Relaxed structures from a DFT study of Co on Se's site in free-standing monolayer 2H-MoSe2

They can include metastable forms and reference structures, such as a clean host or a free molecule. Learned potentials proposed many of the starting structures, and made any amorphous part.

A slab (CoMo36Se71, net moment 1 μB), relaxed in HSE06:
108
Lattice="19.6876 0 0 -9.8438 17.05 0 0 0 19" pbc="T T F"
Se 0 1.903 7.778
Se 3.312 1.891 7.801
Se 16.376 1.892 7.803
Se -1.651 4.755 7.814
Se 1.651 4.755 7.813
Se -8.204 16.094 7.824
Se 8.203 16.095 7.825
Se 6.572 1.897 7.878
Se 9.844 1.896 7.893
Se 13.116 1.897 7.88
Se 4.928 4.74 7.878
Se 8.206 4.739 7.894
Se 11.482 4.739 7.895
Se 14.76 4.74 7.879
Se -3.287 7.581 7.885
Se 0 7.583 7.877
Se 3.287 7.581 7.884
Se 6.566 7.581 7.897
Se 9.844 7.581 7.903
Se 13.122 7.581 7.898
Se -4.925 10.42 7.899
Se -1.642 10.42 7.892
Se 1.642 10.42 7.892
Se 4.925 10.42 7.899
Se 8.205 10.421 7.9
Se 11.483 10.421 7.9
Se -6.567 13.259 7.886
Se -3.28 13.256 7.89
Se 0 13.258 7.894
Se 3.28 13.256 7.89
Se 6.567 13.259 7.887
Se 9.844 13.261 7.886
Se -4.912 16.096 7.869
Se -1.636 16.1 7.886
Se 1.637 16.1 7.887
Se 4.912 16.096 7.87
Mo 0 0.041 9.436
Mo 1.654 2.823 9.409
Mo 18.034 2.823 9.41
Mo 3.265 0.013 9.483
Mo 6.561 0.003 9.526
Mo 9.844 -0.001 9.54
Mo 13.127 0.003 9.528
Mo 16.423 0.014 9.485
Mo 4.91 2.834 9.511
Mo 8.2 2.842 9.541
Mo 11.488 2.842 9.542
Mo 14.778 2.835 9.513
Mo -3.271 5.671 9.516
Mo 0 5.654 9.489
Mo 3.271 5.67 9.515
Mo 6.561 5.682 9.54
Mo 9.844 5.683 9.549
Mo 13.126 5.682 9.542
Mo -4.92 8.521 9.546
Mo -1.642 8.518 9.534
Mo 1.642 8.518 9.533
Mo 4.92 8.521 9.546
Mo -6.566 11.373 9.547
Mo -3.281 11.366 9.545
Mo 0 11.362 9.543
Mo 3.281 11.366 9.545
Mo 6.566 11.373 9.547
Mo 9.844 11.374 9.547
Mo -8.209 14.23 9.523
Mo -4.926 14.21 9.53
Mo -1.642 14.208 9.54
Mo 1.643 14.208 9.541
Mo 4.926 14.211 9.532
Mo 8.21 14.231 9.523
Mo 8.203 8.527 9.552
Mo 11.485 8.528 9.552
Se 3.217 1.888 11.137
Se 16.472 1.889 11.139
Se -1.606 4.66 11.131
Se 1.606 4.659 11.131
Se -8.232 16.18 11.138
Se 8.234 16.18 11.14
Co 0 1.863 11.222
Se 6.542 1.895 11.177
Se 9.844 1.893 11.19
Se 13.146 1.895 11.178
Se 4.906 4.723 11.17
Se 8.198 4.733 11.195
Se 11.489 4.733 11.195
Se 14.782 4.724 11.172
Se 0 7.541 11.162
Se -3.271 7.554 11.183
Se 3.271 7.554 11.182
Se 6.558 7.573 11.197
Se 9.844 7.578 11.201
Se 13.13 7.573 11.197
Se -4.922 10.42 11.195
Se -1.64 10.409 11.191
Se 1.64 10.409 11.191
Se 4.922 10.42 11.195
Se 8.204 10.427 11.2
Se 11.484 10.427 11.2
Se -6.573 13.284 11.183
Se -3.287 13.267 11.189
Se 0 13.261 11.19
Se 3.288 13.266 11.189
Se 6.574 13.284 11.184
Se 9.844 13.285 11.181
Se -4.946 16.119 11.157
Se -1.648 16.106 11.186
Se 1.648 16.106 11.187
Se 4.946 16.119 11.159

A slab (CoMo36Se71, net moment 3 μB), relaxed in HSE06:
108
Lattice="19.6876 0 0 -9.8438 17.05 0 0 0 19" pbc="T T F"
Se 0 1.916 7.74
Se 3.329 1.885 7.779
Se 16.359 1.885 7.779
Se -1.652 4.751 7.804
Se 1.652 4.752 7.804
Se -8.223 16.112 7.833
Se 8.224 16.112 7.833
Se 6.58 1.894 7.862
Se 9.844 1.895 7.878
Se 13.108 1.894 7.862
Se 4.931 4.743 7.866
Se 8.208 4.743 7.884
Se 11.48 4.743 7.884
Se 14.757 4.743 7.866
Se -3.29 7.576 7.88
Se 0 7.583 7.865
Se 3.29 7.576 7.88
Se 6.568 7.586 7.894
Se 9.844 7.587 7.899
Se 13.12 7.586 7.894
Se -4.93 10.421 7.897
Se -1.644 10.416 7.885
Se 1.645 10.416 7.885
Se 4.93 10.421 7.897
Se 8.207 10.427 7.902
Se 11.48 10.427 7.902
Se -6.575 13.266 7.887
Se -3.282 13.252 7.882
Se 0 13.253 7.882
Se 3.283 13.252 7.882
Se 6.575 13.266 7.888
Se 9.844 13.271 7.891
Se -4.91 16.09 7.857
Se -1.635 16.095 7.872
Se 1.635 16.095 7.872
Se 4.911 16.09 7.857
Mo 0 0.097 9.445
Mo 1.668 2.798 9.379
Mo 18.021 2.798 9.379
Mo 3.271 0.017 9.472
Mo 6.564 0.001 9.512
Mo 13.124 0.001 9.512
Mo 16.417 0.017 9.472
Mo 4.918 2.832 9.494
Mo 8.203 2.842 9.527
Mo 11.485 2.841 9.527
Mo 14.77 2.832 9.494
Mo 0 5.655 9.476
Mo 3.272 5.662 9.506
Mo 6.563 5.682 9.532
Mo 9.844 5.686 9.541
Mo 13.125 5.682 9.532
Mo 16.415 5.662 9.506
Mo -4.921 8.52 9.542
Mo -1.641 8.513 9.526
Mo 1.641 8.513 9.526
Mo 4.921 8.52 9.542
Mo -6.568 11.378 9.547
Mo -3.282 11.364 9.539
Mo 0 11.359 9.534
Mo 3.282 11.364 9.539
Mo 6.568 11.378 9.547
Mo -8.215 14.244 9.527
Mo -4.925 14.211 9.525
Mo -1.642 14.206 9.529
Mo 1.642 14.206 9.529
Mo 4.925 14.211 9.525
Mo 8.215 14.244 9.527
Mo 0 17.047 9.525
Mo 8.204 8.531 9.55
Mo 11.484 8.531 9.55
Mo 9.844 11.382 9.551
Se 3.232 1.885 11.123
Se 16.456 1.886 11.123
Se -1.597 4.633 11.115
Se 1.597 4.633 11.114
Se -4.942 16.121 11.147
Se 4.943 16.121 11.147
Se -8.234 16.208 11.134
Se 8.235 16.208 11.135
Se 6.546 1.893 11.162
Se 9.844 1.891 11.176
Se 13.141 1.893 11.162
Se 4.909 4.717 11.159
Se 8.199 4.731 11.184
Se 11.489 4.731 11.184
Se 14.779 4.717 11.16
Se -3.269 7.546 11.175
Se 0 7.536 11.154
Se 3.269 7.546 11.175
Se 6.558 7.571 11.192
Se 9.844 7.578 11.197
Se 13.13 7.571 11.192
Se -4.921 10.42 11.191
Se -1.639 10.405 11.182
Se 1.639 10.405 11.182
Se 4.922 10.42 11.191
Se 8.203 10.431 11.201
Se 11.484 10.431 11.201
Se -6.573 13.293 11.182
Se -3.285 13.266 11.181
Se 0 13.259 11.179
Se 3.286 13.266 11.181
Se 6.574 13.293 11.182
Se 9.844 13.297 11.188
Se -1.646 16.105 11.172
Se 1.647 16.105 11.172
Co 0 2.078 11.26

A slab (CoMo36Se71, net moment 1 μB), relaxed in HSE06:
108
Lattice="19.6876 0 0 -9.8438 17.05 0 0 0 19" pbc="T T F"
Se 0 1.905 7.778
Se 3.312 1.893 7.801
Se 16.376 1.893 7.801
Se -1.651 4.756 7.812
Se 1.651 4.756 7.812
Se -8.204 16.097 7.825
Se 8.204 16.097 7.825
Se 6.572 1.899 7.877
Se 9.844 1.898 7.89
Se 13.116 1.899 7.877
Se 4.928 4.742 7.877
Se 8.206 4.741 7.892
Se 11.482 4.741 7.892
Se 14.76 4.742 7.877
Se -3.287 7.582 7.882
Se 0 7.584 7.875
Se 3.288 7.582 7.882
Se 6.566 7.583 7.896
Se 9.844 7.583 7.901
Se 13.122 7.583 7.895
Se -4.926 10.422 7.897
Se -1.642 10.421 7.889
Se 1.643 10.421 7.889
Se 4.926 10.422 7.897
Se 8.205 10.423 7.899
Se 11.483 10.423 7.899
Se -6.568 13.261 7.886
Se -3.28 13.258 7.887
Se 0 13.26 7.89
Se 3.281 13.258 7.887
Se 6.568 13.262 7.886
Se 9.844 13.264 7.886
Se -4.912 16.098 7.868
Se -1.636 16.102 7.884
Se 1.637 16.102 7.884
Se 4.913 16.098 7.868
Mo 0 0.045 9.438
Mo 1.655 2.824 9.409
Mo 18.033 2.825 9.409
Mo 3.266 0.015 9.483
Mo 6.561 0.005 9.525
Mo 9.844 0.001 9.537
Mo 13.127 0.005 9.525
Mo 16.422 0.016 9.484
Mo 4.91 2.836 9.511
Mo 8.2 2.844 9.539
Mo 11.487 2.844 9.539
Mo 14.778 2.837 9.511
Mo -3.271 5.672 9.513
Mo 0 5.655 9.488
Mo 3.271 5.672 9.513
Mo 6.562 5.684 9.539
Mo 9.844 5.685 9.547
Mo 13.126 5.684 9.539
Mo -4.92 8.523 9.543
Mo -1.642 8.519 9.531
Mo 1.642 8.519 9.531
Mo 4.921 8.523 9.544
Mo 11.485 8.53 9.55
Mo -6.566 11.375 9.546
Mo -3.281 11.368 9.542
Mo 0 11.364 9.54
Mo 3.281 11.368 9.542
Mo 6.566 11.375 9.546
Mo 9.844 11.376 9.546
Mo -8.21 14.232 9.523
Mo -4.926 14.212 9.529
Mo -1.642 14.21 9.537
Mo 1.643 14.21 9.537
Mo 4.926 14.212 9.53
Mo 8.21 14.233 9.524
Mo 8.203 8.53 9.55
Se 3.217 1.891 11.137
Se 16.471 1.891 11.137
Se -1.607 4.661 11.13
Se 1.607 4.661 11.13
Se -8.232 16.182 11.139
Se 8.232 16.183 11.14
Co 0.003 1.866 11.222
Se 6.543 1.897 11.175
Se 9.844 1.895 11.187
Se 13.145 1.897 11.176
Se 4.906 4.726 11.169
Se 8.198 4.735 11.192
Se 11.49 4.735 11.192
Se 14.781 4.726 11.169
Se 0 7.543 11.16
Se -3.271 7.556 11.18
Se 3.271 7.556 11.18
Se 6.558 7.575 11.195
Se 9.844 7.58 11.199
Se 13.13 7.575 11.195
Se -4.922 10.422 11.192
Se -1.64 10.411 11.187
Se 1.64 10.411 11.188
Se 4.922 10.422 11.193
Se 8.204 10.429 11.198
Se 11.484 10.429 11.198
Se -6.573 13.286 11.183
Se -3.287 13.268 11.186
Se 0 13.262 11.186
Se 3.287 13.268 11.187
Se 6.574 13.286 11.183
Se 9.844 13.287 11.181
Se -4.945 16.121 11.157
Se -1.647 16.108 11.183
Se 1.647 16.108 11.183
Se 4.945 16.121 11.157

A slab (CoMo36Se71, charge +2, net moment 1 μB), relaxed in HSE06:
108
Lattice="19.6876 0 0 -9.8438 17.05 0 0 0 19" pbc="T T F"
Se 0.005 1.89 7.698
Se 3.283 1.911 7.768
Se 6.561 1.907 7.842
Se 13.131 1.905 7.845
Se 16.419 1.916 7.786
Se -1.654 4.718 7.787
Se 1.653 4.739 7.77
Se 4.928 4.734 7.837
Se 14.768 4.733 7.843
Se -3.286 7.569 7.843
Se -0.001 7.578 7.82
Se 3.286 7.575 7.833
Se -1.649 10.418 7.84
Se 1.644 10.421 7.838
Se 4.928 10.414 7.845
Se -6.576 13.257 7.84
Se -3.285 13.261 7.842
Se -0.001 13.261 7.841
Se 3.28 13.261 7.838
Se 6.569 13.258 7.831
Se 9.847 13.254 7.838
Se -8.213 16.092 7.767
Se -4.922 16.101 7.827
Se -1.644 16.109 7.84
Se 1.64 16.111 7.839
Se 4.921 16.102 7.823
Se 8.206 16.09 7.768
Se 9.846 1.9 7.854
Se 8.205 4.738 7.854
Se 11.488 4.741 7.857
Se 6.568 7.578 7.852
Se 9.848 7.574 7.859
Se 13.122 7.574 7.857
Se -4.927 10.413 7.853
Se 8.204 10.415 7.852
Se 11.486 10.417 7.854
Mo -0.001 0.043 9.369
Mo 3.241 0.026 9.437
Mo 16.44 0.022 9.438
Mo -1.573 2.804 9.402
Mo 1.598 2.819 9.372
Mo -0.001 5.646 9.438
Mo 6.552 0.011 9.486
Mo 9.841 -0.001 9.497
Mo 13.137 0.004 9.486
Mo 4.889 2.838 9.48
Mo 8.199 2.845 9.504
Mo 11.492 2.847 9.505
Mo 14.798 2.839 9.486
Mo -3.268 5.66 9.485
Mo 3.273 5.667 9.474
Mo 6.558 5.681 9.502
Mo 9.844 5.679 9.512
Mo 13.137 5.677 9.508
Mo -1.636 8.513 9.485
Mo 1.639 8.515 9.481
Mo 4.917 8.517 9.498
Mo 8.207 8.524 9.509
Mo 11.484 8.527 9.512
Mo 14.767 8.514 9.505
Mo -6.565 11.372 9.504
Mo -3.286 11.368 9.497
Mo -0.004 11.36 9.49
Mo 3.288 11.365 9.492
Mo 6.564 11.375 9.498
Mo 9.843 11.367 9.502
Mo -8.216 14.236 9.48
Mo -4.938 14.209 9.486
Mo -1.643 14.213 9.492
Mo 1.641 14.216 9.49
Mo 4.933 14.21 9.481
Mo 8.212 14.226 9.473
Se 3.179 1.889 11.099
Se 6.534 1.899 11.142
Se 13.153 1.893 11.143
Se 16.505 1.885 11.103
Se -1.587 4.661 11.1
Se 1.597 4.669 11.085
Se 4.904 4.727 11.139
Se 14.788 4.723 11.15
Se 0.003 7.538 11.116
Se -3.264 7.556 11.143
Se 3.266 7.557 11.137
Se -1.642 10.409 11.142
Se 1.641 10.411 11.138
Se 4.923 10.418 11.148
Se -6.581 13.284 11.143
Se -3.29 13.271 11.143
Se 0.001 13.26 11.14
Se 3.288 13.268 11.137
Se 6.575 13.283 11.138
Se 9.842 13.278 11.137
Se -4.961 16.124 11.112
Se -1.655 16.108 11.144
Se 1.651 16.109 11.144
Se 4.959 16.118 11.114
Se -8.247 16.194 11.097
Se 8.239 16.174 11.085
Se 9.845 1.892 11.153
Se 8.195 4.734 11.161
Se 11.492 4.735 11.163
Se 6.557 7.577 11.155
Se 9.845 7.575 11.165
Se 13.129 7.574 11.162
Se -4.92 10.417 11.153
Se 8.199 10.426 11.156
Se 11.485 10.428 11.16
Co 0.107 1.828 11.302

A slab (CoMo36Se71, charge -1, net moment 2 μB), relaxed in r2SCAN+rVV10:
108
Lattice="19.822 0 0 -9.911 17.1663 0 0 0 19" pbc="T T F"
Se 0 1.94 7.792
Se 3.388 1.881 7.771
Se 16.435 1.883 7.774
Se -1.666 4.786 7.828
Se 1.663 4.782 7.831
Se 6.64 1.9 7.869
Se 9.912 1.902 7.887
Se 13.183 1.9 7.87
Se 4.967 4.777 7.877
Se 8.266 4.776 7.894
Se 11.556 4.776 7.895
Se 14.853 4.778 7.877
Se -3.312 7.633 7.898
Se 0 7.615 7.899
Se 3.31 7.63 7.898
Se 6.613 7.644 7.908
Se 9.911 7.647 7.913
Se 13.209 7.644 7.909
Se -4.962 10.495 7.916
Se -1.652 10.478 7.908
Se 1.653 10.477 7.908
Se 4.962 10.495 7.915
Se 8.264 10.51 7.919
Se 11.558 10.51 7.919
Se -3.299 13.335 7.899
Se 0.001 13.332 7.901
Se 3.301 13.336 7.9
Se -6.616 13.363 7.905
Se 6.617 13.363 7.905
Se 9.911 13.379 7.911
Se -8.266 16.232 7.855
Se -4.929 16.191 7.865
Se -1.64 16.194 7.884
Se 1.642 16.195 7.884
Se 4.932 16.193 7.867
Se 8.269 16.235 7.858
Mo 1.755 2.806 9.403
Mo 18.068 2.815 9.402
Mo 3.33 0.019 9.493
Mo 16.493 0.022 9.495
Mo 0.007 0.105 9.493
Mo 4.972 2.843 9.506
Mo 14.85 2.845 9.507
Mo 8.266 2.858 9.543
Mo 11.557 2.859 9.544
Mo -0.003 5.676 9.517
Mo 3.301 5.705 9.528
Mo 6.612 5.723 9.548
Mo 13.209 5.724 9.549
Mo 16.519 5.708 9.528
Mo -4.948 14.306 9.548
Mo 4.95 14.307 9.548
Mo -3.29 17.16 9.53
Mo 0.001 17.157 9.544
Mo 3.291 17.16 9.531
Mo 9.911 5.727 9.558
Mo -4.955 8.582 9.566
Mo -1.653 8.566 9.558
Mo 1.653 8.565 9.558
Mo 4.954 8.581 9.566
Mo 8.26 8.597 9.571
Mo 11.562 8.597 9.572
Mo -3.3 11.438 9.566
Mo 0 11.429 9.564
Mo 3.301 11.438 9.566
Mo -6.61 11.462 9.572
Mo 6.61 11.462 9.571
Mo 9.911 11.472 9.575
Mo -1.648 14.295 9.552
Mo 1.65 14.295 9.553
Mo -8.26 14.351 9.55
Mo 8.262 14.351 9.55
Co 0.007 2.103 11.005
Se -1.639 4.655 11.15
Se 1.634 4.65 11.149
Se 3.291 1.892 11.161
Se 6.604 1.901 11.186
Se 9.911 1.901 11.201
Se 13.219 1.902 11.187
Se 16.534 1.896 11.161
Se 4.95 4.745 11.179
Se 14.87 4.747 11.18
Se 8.257 4.763 11.207
Se 11.564 4.763 11.207
Se -3.297 7.597 11.21
Se 0 7.574 11.194
Se 3.296 7.595 11.21
Se 6.606 7.624 11.218
Se 9.911 7.633 11.222
Se 13.216 7.625 11.219
Se -4.956 10.493 11.223
Se -1.65 10.47 11.22
Se 1.651 10.47 11.22
Se 4.956 10.492 11.223
Se 8.26 10.51 11.229
Se 11.562 10.511 11.229
Se 0.001 13.344 11.213
Se -6.614 13.391 11.213
Se -3.303 13.353 11.213
Se 3.304 13.353 11.213
Se 6.615 13.391 11.213
Se 9.911 13.407 11.216
Se -4.958 16.227 11.178
Se -1.652 16.21 11.2
Se 1.653 16.21 11.201
Se 4.96 16.228 11.18
Se -8.273 16.332 11.169
Se 8.28 16.333 11.167

A slab (CoMo36Se71, charge -1, net moment 4 μB), relaxed in r2SCAN+rVV10:
108
Lattice="19.822 0 0 -9.911 17.1663 0 0 0 19" pbc="T T F"
Se 0 1.907 7.825
Se 3.342 1.89 7.802
Se 16.481 1.89 7.802
Se -1.656 4.809 7.802
Se 1.656 4.81 7.802
Se -8.225 16.188 7.802
Se 8.225 16.188 7.802
Se 6.62 1.904 7.87
Se 9.911 1.905 7.884
Se 13.203 1.904 7.87
Se 4.958 4.769 7.87
Se 8.261 4.767 7.883
Se 11.561 4.767 7.883
Se 14.865 4.769 7.87
Se -3.307 7.641 7.87
Se 0 7.647 7.866
Se 3.307 7.641 7.87
Se 6.608 7.631 7.883
Se 9.911 7.629 7.888
Se 13.215 7.631 7.883
Se -4.954 10.491 7.884
Se -1.651 10.497 7.879
Se 1.652 10.497 7.879
Se 4.954 10.491 7.884
Se 8.258 10.489 7.883
Se 11.565 10.489 7.883
Se -6.599 13.342 7.87
Se -3.297 13.348 7.879
Se 3.297 13.348 7.879
Se 6.599 13.342 7.87
Se 9.911 13.349 7.87
Se 0 13.351 7.883
Se -4.939 16.203 7.866
Se -1.645 16.208 7.879
Se 1.646 16.208 7.879
Se 4.94 16.203 7.866
Mo 1.704 2.89 9.424
Mo 18.119 2.891 9.424
Mo 9.911 17.106 9.423
Mo 3.299 0.002 9.492
Mo 16.523 0.002 9.492
Mo 4.952 2.848 9.511
Mo 14.87 2.848 9.511
Mo 8.258 2.858 9.538
Mo 11.564 2.858 9.538
Mo -3.291 5.725 9.511
Mo 0 5.716 9.492
Mo 3.291 5.725 9.511
Mo 6.605 5.72 9.534
Mo 9.911 5.72 9.542
Mo 13.217 5.72 9.534
Mo -4.953 8.583 9.538
Mo -1.653 8.588 9.529
Mo 1.653 8.588 9.529
Mo 4.953 8.583 9.538
Mo 8.258 8.584 9.542
Mo 11.565 8.584 9.542
Mo -6.606 11.446 9.538
Mo -3.3 11.446 9.54
Mo 0 11.445 9.539
Mo 3.301 11.446 9.54
Mo 6.606 11.446 9.538
Mo 9.911 11.447 9.534
Mo -8.249 14.314 9.51
Mo -4.951 14.301 9.529
Mo -1.651 14.304 9.539
Mo 1.651 14.304 9.539
Mo 4.952 14.301 9.528
Mo 8.25 14.314 9.51
Mo -3.298 17.165 9.529
Mo 0 17.162 9.54
Mo 3.298 17.165 9.529
Co 0.001 1.906 10.965
Se 3.251 1.904 11.151
Se 6.592 1.905 11.185
Se 9.911 1.905 11.195
Se 13.231 1.905 11.185
Se 16.572 1.904 11.151
Se -1.623 4.723 11.151
Se 1.623 4.723 11.15
Se 4.936 4.757 11.168
Se 8.253 4.766 11.195
Se 11.569 4.765 11.195
Se 14.886 4.757 11.169
Se -3.294 7.616 11.185
Se 0 7.611 11.167
Se 3.294 7.616 11.185
Se 6.602 7.625 11.195
Se 9.911 7.629 11.198
Se 13.22 7.625 11.195
Se -4.954 10.491 11.195
Se -1.65 10.486 11.195
Se 1.651 10.486 11.194
Se 4.954 10.491 11.195
Se 8.26 10.497 11.195
Se 11.562 10.497 11.195
Se -6.613 13.366 11.185
Se -3.306 13.354 11.194
Se 0 13.351 11.196
Se 3.307 13.354 11.194
Se 6.614 13.366 11.185
Se 9.911 13.373 11.168
Se -4.971 16.221 11.167
Se -1.656 16.213 11.195
Se 1.656 16.213 11.195
Se 4.971 16.221 11.167
Se -8.283 16.26 11.15
Se 8.284 16.259 11.151

A slab (CoMo36Se71, charge -1), relaxed in r2SCAN+rVV10:
108
Lattice="19.822 0 0 -9.911 17.1663 0 0 0 19" pbc="T T F"
Se 0.001 1.907 7.762
Se 3.328 1.906 7.825
Se 16.496 1.907 7.826
Se -1.663 4.787 7.826
Se 1.663 4.788 7.825
Se -8.248 16.192 7.826
Se 8.247 16.192 7.826
Se 6.615 1.906 7.903
Se 9.911 1.907 7.921
Se 13.207 1.906 7.903
Se 4.958 4.769 7.901
Se 8.261 4.768 7.922
Se 11.561 4.768 7.922
Se 14.864 4.769 7.901
Se -3.307 7.636 7.903
Se 0 7.64 7.891
Se 3.307 7.636 7.903
Se 6.608 7.63 7.922
Se 9.911 7.629 7.929
Se 13.214 7.63 7.922
Se -4.956 10.49 7.921
Se -1.652 10.495 7.912
Se 1.652 10.495 7.912
Se 4.956 10.49 7.921
Se 8.258 10.489 7.922
Se 11.564 10.489 7.922
Se -6.603 13.345 7.903
Se -3.3 13.348 7.912
Se 3.3 13.348 7.912
Se 6.603 13.344 7.903
Se 9.911 13.348 7.901
Se 0 13.351 7.916
Se -4.945 16.206 7.891
Se -1.647 16.21 7.912
Se 1.648 16.21 7.912
Se 4.946 16.206 7.891
Mo 0 0.024 9.439
Mo -1.63 2.848 9.44
Mo 1.632 2.849 9.438
Mo 3.289 0.008 9.513
Mo 16.533 0.008 9.513
Mo 4.941 2.851 9.538
Mo 14.881 2.851 9.538
Mo -3.288 5.714 9.538
Mo 0 5.704 9.513
Mo 3.288 5.714 9.538
Mo -8.258 14.322 9.538
Mo 8.258 14.322 9.538
Mo 6.606 0 9.559
Mo 13.217 0 9.559
Mo 8.254 2.858 9.575
Mo 11.568 2.858 9.574
Mo 6.603 5.719 9.572
Mo 9.911 5.719 9.582
Mo 13.219 5.719 9.572
Mo -4.95 8.579 9.575
Mo -1.652 8.581 9.559
Mo 1.652 8.581 9.559
Mo 4.95 8.579 9.575
Mo 8.257 8.584 9.582
Mo 11.565 8.584 9.582
Mo -6.607 11.45 9.575
Mo -3.301 11.445 9.573
Mo 0 11.442 9.571
Mo 3.301 11.445 9.573
Mo 6.607 11.45 9.575
Mo 9.911 11.449 9.572
Mo -4.957 14.306 9.559
Mo -1.653 14.305 9.571
Mo 1.653 14.305 9.571
Mo 4.957 14.306 9.559
Mo 0 17.163 9.573
Co 0.002 1.908 10.938
Se 3.211 1.907 11.163
Se 6.578 1.906 11.216
Se 9.911 1.904 11.23
Se 13.244 1.906 11.215
Se 16.611 1.907 11.164
Se -1.606 4.688 11.164
Se 1.605 4.687 11.163
Se 4.929 4.752 11.204
Se 8.25 4.763 11.233
Se 11.572 4.763 11.233
Se 14.893 4.752 11.204
Se -3.288 7.604 11.215
Se 0 7.596 11.195
Se 3.288 7.604 11.216
Se 6.599 7.624 11.233
Se 9.911 7.629 11.238
Se 13.223 7.624 11.233
Se -4.953 10.491 11.23
Se -1.65 10.481 11.225
Se 1.65 10.481 11.225
Se 4.953 10.491 11.23
Se 8.259 10.5 11.233
Se 11.563 10.5 11.233
Se -6.621 13.377 11.216
Se -3.31 13.357 11.225
Se 0 13.351 11.227
Se 3.31 13.357 11.225
Se 6.621 13.377 11.216
Se 9.911 13.382 11.204
Se -4.984 16.228 11.195
Se -1.66 16.215 11.225
Se 1.661 16.215 11.225
Se 4.984 16.228 11.195
Se -8.306 16.293 11.164
Se 8.305 16.291 11.163

A slab (CoMo36Se71, charge -1, net moment 4 μB), relaxed in HSE06:
108
Lattice="19.6876 0 0 -9.8438 17.05 0 0 0 19" pbc="T T F"
Se 0.001 1.894 7.831
Se 3.318 1.88 7.811
Se 16.371 1.881 7.811
Se -1.647 4.773 7.812
Se 1.647 4.775 7.81
Se -8.174 16.078 7.812
Se 8.173 16.078 7.811
Se 6.574 1.892 7.877
Se 9.844 1.893 7.891
Se 13.114 1.892 7.877
Se 4.925 4.737 7.878
Se 8.205 4.735 7.89
Se 11.483 4.735 7.89
Se 14.764 4.737 7.878
Se -3.284 7.588 7.877
Se 0 7.592 7.874
Se 3.285 7.589 7.876
Se 6.563 7.579 7.889
Se 9.844 7.577 7.895
Se 13.125 7.579 7.89
Se -4.92 10.42 7.891
Se -1.64 10.426 7.885
Se 1.64 10.426 7.885
Se 4.921 10.42 7.891
Se 8.202 10.418 7.89
Se 11.486 10.418 7.89
Se -6.555 13.252 7.877
Se -3.276 13.258 7.885
Se 0 13.261 7.89
Se 3.276 13.258 7.885
Se 6.555 13.252 7.877
Se 9.844 13.258 7.878
Se -4.909 16.095 7.875
Se -1.635 16.099 7.885
Se 1.635 16.099 7.885
Se 4.909 16.095 7.874
Mo 1.685 2.868 9.42
Mo 18.005 2.865 9.422
Mo 9.842 17 9.422
Mo 3.273 0.005 9.493
Mo 6.568 -0.001 9.528
Mo 13.12 -0.001 9.528
Mo 16.415 0.004 9.493
Mo 4.919 2.829 9.511
Mo 8.202 2.839 9.538
Mo 11.487 2.839 9.538
Mo 14.77 2.829 9.511
Mo -3.268 5.686 9.511
Mo 0.001 5.674 9.493
Mo 3.269 5.687 9.51
Mo 6.562 5.682 9.534
Mo 9.844 5.681 9.542
Mo 13.127 5.682 9.534
Mo -4.919 8.524 9.538
Mo -1.642 8.529 9.528
Mo 1.643 8.529 9.528
Mo 4.92 8.524 9.537
Mo 8.202 8.526 9.542
Mo 11.487 8.526 9.542
Mo -6.562 11.369 9.538
Mo -3.278 11.368 9.539
Mo 0 11.367 9.538
Mo 3.278 11.368 9.538
Mo 6.562 11.369 9.537
Mo 9.844 11.368 9.534
Mo -8.194 14.217 9.511
Mo -4.919 14.204 9.528
Mo -1.64 14.208 9.538
Mo 1.641 14.208 9.538
Mo 4.919 14.204 9.528
Mo 8.194 14.217 9.511
Mo 0 17.046 9.539
Co 0.008 1.896 11.111
Se 3.228 1.894 11.143
Se 16.46 1.894 11.143
Se -1.613 4.689 11.143
Se 1.614 4.691 11.143
Se -8.23 16.149 11.143
Se 8.229 16.148 11.143
Se 6.547 1.893 11.178
Se 9.844 1.893 11.187
Se 13.142 1.892 11.178
Se 4.904 4.726 11.161
Se 8.198 4.733 11.187
Se 11.491 4.733 11.188
Se 14.785 4.725 11.161
Se -3.271 7.564 11.178
Se 0 7.558 11.159
Se 3.272 7.565 11.177
Se 6.558 7.574 11.187
Se 9.844 7.577 11.19
Se 13.131 7.573 11.188
Se -4.92 10.42 11.187
Se -1.639 10.415 11.186
Se 1.64 10.415 11.186
Se 4.921 10.42 11.186
Se 8.204 10.426 11.187
Se 11.484 10.426 11.188
Se -6.569 13.276 11.178
Se -3.284 13.264 11.187
Se 0 13.261 11.187
Se 3.285 13.264 11.186
Se 6.569 13.275 11.177
Se 9.844 13.282 11.161
Se -4.939 16.113 11.159
Se -1.645 16.104 11.186
Se 1.645 16.103 11.186
Se 4.939 16.112 11.159
